Relaxed surfaces of Pd5Au2O8 (P-1)

Miller indices refer to the conventional cell with roughly a = 4.3 Å, b = 6.2 Å, c = 8.7 Å, alpha = 100.6°, beta = 75.6°, gamma = 69.4°. A slab's termination, or an adsorbate's site, needn't be the most stable one. Unless it was free, the lattice is the bulk crystal's, which may come from another functional.

A (001) slab (4 Au, 16 O and 10 Pd atoms), relaxed in r2SCAN:
30
Lattice="4.3017 0 0 2.0711 5.7228 0 0 0 29.4103" pbc="T T F"
O 1.46 1.969 7.209
Au 4.608 3.431 7.712
O 3.294 4.895 8.21
Pd 2.117 0.881 8.623
O 3.191 2.437 9.277
Pd 2.18 4.098 9.69
O 5.294 5.698 10.156
Pd 4.271 1.603 10.702
O 5.367 3.241 11.202
Pd 4.22 4.832 11.649
O 1.067 0.75 12.184
Pd 2.15 2.409 12.729
O 3.183 4.026 13.182
Au 2.047 5.615 13.672
O 3.208 1.54 14.205
O 5.315 4.815 15.205
Au 2.174 0.741 15.738
O 1.038 2.329 16.229
Pd 2.071 3.946 16.682
O 3.154 5.606 17.227
Pd 4.303 1.523 17.761
O 3.156 3.114 18.209
Pd 4.252 4.752 18.708
O 3.229 0.657 19.254
Pd 2.041 2.257 19.721
O 5.332 3.919 20.133
Pd 2.104 5.475 20.787
O 0.927 1.46 21.2
Au 3.915 2.925 21.699
O 2.761 4.386 22.201

A (112) slab (16 Au, 64 O and 40 Pd atoms), relaxed in r2SCAN:
120
Lattice="6.1421 0 0 -0.085 21.236 0 0 0 26.4661" pbc="T T F"
Pd 1.039 0.797 7.424
O 0.21 3.797 7.794
O 0.182 14.173 8.058
Pd 0.95 12.345 8.381
O 4.171 4.859 8.532
Au 6.066 5.658 8.493
O 1.855 6.271 8.515
O 5.266 0.896 8.578
Au 4.746 2.89 8.584
O 3.435 8.823 8.603
O 5.104 11.606 8.606
Au 4.488 13.555 8.568
O 4.179 15.533 8.613
O 1.901 16.767 8.621
O 3.488 19.363 8.583
Pd 1.703 2.949 8.7
O 5.786 7.611 8.728
Au 0.003 16.12 8.663
Pd 3.376 0.093 8.845
Pd 1.549 8.251 8.781
Pd 3.219 10.769 8.817
O 5.845 18.093 8.757
Pd 1.602 18.75 8.816
O 1.249 10.299 8.906
O 1.333 20.752 8.968
O 2.76 12.708 9.06
O 3.197 2.002 9.411
Pd 2.93 5.47 9.997
Pd 4.519 8.174 10.106
Pd 2.992 16.115 10.128
Pd 4.573 18.738 10.11
Pd 0.066 0.216 10.298
Pd 6.037 10.814 10.314
O 1.768 6.106 11.577
Pd 1.372 8.116 11.637
O 3.294 8.789 11.65
O 3.34 19.404 11.638
Au 2.998 0.162 11.744
O 4.919 0.862 11.728
O 0.244 3.494 11.663
O 4.052 4.819 11.66
Pd 5.996 5.47 11.679
O 5.608 7.465 11.694
Au 2.869 10.788 11.726
O 0.195 14.098 11.727
O 1.792 16.724 11.689
O 5.644 18.078 11.742
Pd 1.407 18.729 11.681
Au 4.491 2.827 11.79
O 0.976 10.073 11.795
O 4.781 11.463 11.75
O 2.507 12.775 11.815
Au 4.431 13.441 11.808
O 4.075 15.452 11.773
Pd 6.012 16.078 11.77
O 1.022 20.701 11.805
O 2.577 2.137 11.877
Pd 1.323 2.864 13.234
Pd 2.869 5.505 13.176
Pd 4.442 8.158 13.219
Pd 1.317 13.479 13.248
Pd 4.436 18.773 13.232
Pd 2.89 16.132 13.291
O 3.182 19.5 14.589
Au 2.845 0.239 14.722
O 4.737 0.936 14.661
O 0.115 3.559 14.724
Pd 5.889 5.559 14.696
O 1.684 6.185 14.693
O 5.564 7.539 14.739
Au 1.328 8.196 14.658
O 3.252 8.862 14.651
O 0.978 10.174 14.716
Au 2.89 10.849 14.741
O 4.783 11.564 14.671
Au 1.268 18.81 14.677
O 0.84 20.775 14.738
O 2.419 2.233 14.828
Pd 4.352 2.908 14.785
O 3.967 4.913 14.777
O 2.465 12.848 14.817
Pd 4.387 13.521 14.829
O 0.151 14.172 14.772
Pd 5.905 16.168 14.787
O 1.707 16.818 14.806
O 5.515 18.143 14.803
O 3.991 15.531 14.889
Pd 5.778 0.185 16.168
Pd 5.864 10.823 16.152
Pd 2.767 5.522 16.338
Pd 1.186 2.899 16.356
Pd 1.24 13.463 16.36
Pd 2.828 16.167 16.469
O 2.562 19.635 17.055
O 2.999 8.929 17.406
O 4.426 0.885 17.498
Pd 2.468 0.308 17.621
Pd 4.157 2.887 17.65
Pd 2.54 10.868 17.65
O 4.51 11.338 17.56
O 6.056 3.545 17.709
Pd 4.21 13.386 17.685
O -0.028 14.026 17.738
O 3.858 4.87 17.845
Au 5.756 5.517 17.803
Pd 4.056 18.688 17.766
O 2.271 2.274 17.883
O 1.58 6.104 17.853
Au 1.271 8.082 17.898
O 0.655 10.031 17.86
O 2.324 12.814 17.863
O 1.588 16.778 17.934
Au 1.013 18.747 17.882
O 0.493 20.741 17.888
O 3.904 15.366 17.951
Au 5.835 15.979 17.973
Pd 4.809 9.292 18.085
O 5.577 7.464 18.408
O 5.549 17.84 18.672
Pd 4.719 20.84 19.042

A (103) slab (8 Au, 32 O and 20 Pd atoms), relaxed in r2SCAN:
60
Lattice="6.086 0 0 0.0464 12.2452 0 0 0 23.6676" pbc="T T F"
O 1.08 0.019 7.166
O 1.104 3.085 7.199
O 0.982 6.152 7.152
O 1.11 9.217 7.209
Pd 2.911 0.013 7.806
Pd 6.023 1.552 7.813
Au 5.992 4.61 7.8
Pd 2.954 3.048 7.915
Au 6.038 7.668 7.857
Pd 2.941 9.262 7.872
Pd 6.088 10.769 7.874
O 4.873 3.049 8.45
O 4.827 6.155 8.43
O 4.847 0.039 8.496
O 4.89 9.253 8.527
O 2.525 0.056 9.848
O 2.518 6.182 9.812
O 2.544 3.109 9.882
O 2.586 9.238 9.888
Pd 4.391 6.167 10.409
Pd 4.451 0.065 10.518
Au 1.338 1.588 10.488
Au 1.415 4.651 10.53
Pd 1.437 7.709 10.542
Pd 4.495 9.251 10.536
Pd 1.396 10.775 10.491
O 0.231 6.187 11.147
O 0.231 0.051 11.154
O 0.24 3.125 11.185
O 0.294 9.254 11.234
O 4.007 6.187 12.434
O 4.014 0.072 12.483
O 4.024 3.146 12.514
O 4.07 9.255 12.521
Pd 5.889 3.131 13.15
Pd 5.892 6.191 13.132
Pd 2.864 7.732 13.126
Au 2.885 10.79 13.138
Au 2.916 1.609 13.18
Pd 2.905 4.667 13.176
Pd 5.996 9.275 13.259
O 1.71 0.087 13.786
O 1.729 3.14 13.82
O 1.715 6.204 13.78
O 1.783 9.259 13.856
O 5.497 6.189 15.141
O 5.467 0.147 15.218
O 5.493 3.157 15.172
O 5.56 9.287 15.237
Pd 1.301 0.149 15.753
Pd 4.299 4.673 15.794
Pd 1.36 6.18 15.795
Au 4.348 7.774 15.811
Pd 4.317 1.645 15.855
Pd 1.343 3.183 15.861
Au 4.395 10.831 15.868
O 3.15 0.111 16.469
O 3.174 3.178 16.501
O 3.19 6.224 16.459
O 3.318 9.289 16.516

A (121) slab (8 Au, 32 O and 20 Pd atoms), relaxed in r2SCAN:
60
Lattice="8.6845 0 0 -0.0891 8.7216 0 0 0 23.4459" pbc="T T F"
O 3.535 5.131 7.116
O 5.61 7.435 7.104
O 7.873 0.916 7.17
O 1.33 3.073 7.217
Au 5.383 5.494 7.703
Pd 4.384 0.073 7.773
Pd 6.572 2.216 7.785
Pd 3.254 3.319 7.764
Au 7.529 7.721 7.773
Pd 1.07 1.192 7.859
Pd 0.019 4.373 7.851
O 7.312 5.799 8.304
O 3.008 1.401 8.434
O 5.196 3.593 8.39
O 0.743 7.971 8.379
O 2.415 6.312 9.741
O 6.79 1.964 9.813
O 0.24 4.128 9.813
O 4.552 8.508 9.826
Pd 1.046 7.651 10.324
Pd 3.267 1.151 10.433
Pd 0.028 2.212 10.377
Pd 5.431 3.352 10.434
Au 2.166 4.406 10.364
Pd 6.547 0.048 10.469
Au 4.302 6.595 10.465
O 8.468 0.295 11.026
O 4.063 4.684 11.036
O 1.914 2.511 11.079
O 6.209 6.87 11.072
O 3.531 0.906 12.419
O 5.702 3.053 12.374
O 7.848 5.238 12.41
O 1.312 7.411 12.367
Pd 0.048 0.049 13.013
Pd 5.453 1.153 12.977
Au 7.608 3.328 12.981
Pd 6.479 6.57 13.012
Pd 2.18 2.271 13.122
Au 1.06 5.516 13.082
Pd 3.198 7.71 13.069
O 7.359 1.415 13.62
O 2.986 5.794 13.633
O 5.121 7.959 13.633
O 0.811 3.61 13.705
O 0.218 8.522 15.012
O 2.483 1.951 15.067
O 4.598 4.123 15.142
O 6.714 6.33 15.056
Pd 2.245 0.009 15.587
Pd 3.207 5.55 15.595
Pd 7.616 1.128 15.673
Au 4.381 2.202 15.673
Au 6.527 4.428 15.743
Pd -0.028 6.604 15.682
Pd 5.339 7.706 15.66
O 1.896 6.849 16.229
O 4.126 0.285 16.276
O 6.3 2.488 16.342
O 8.376 4.791 16.33
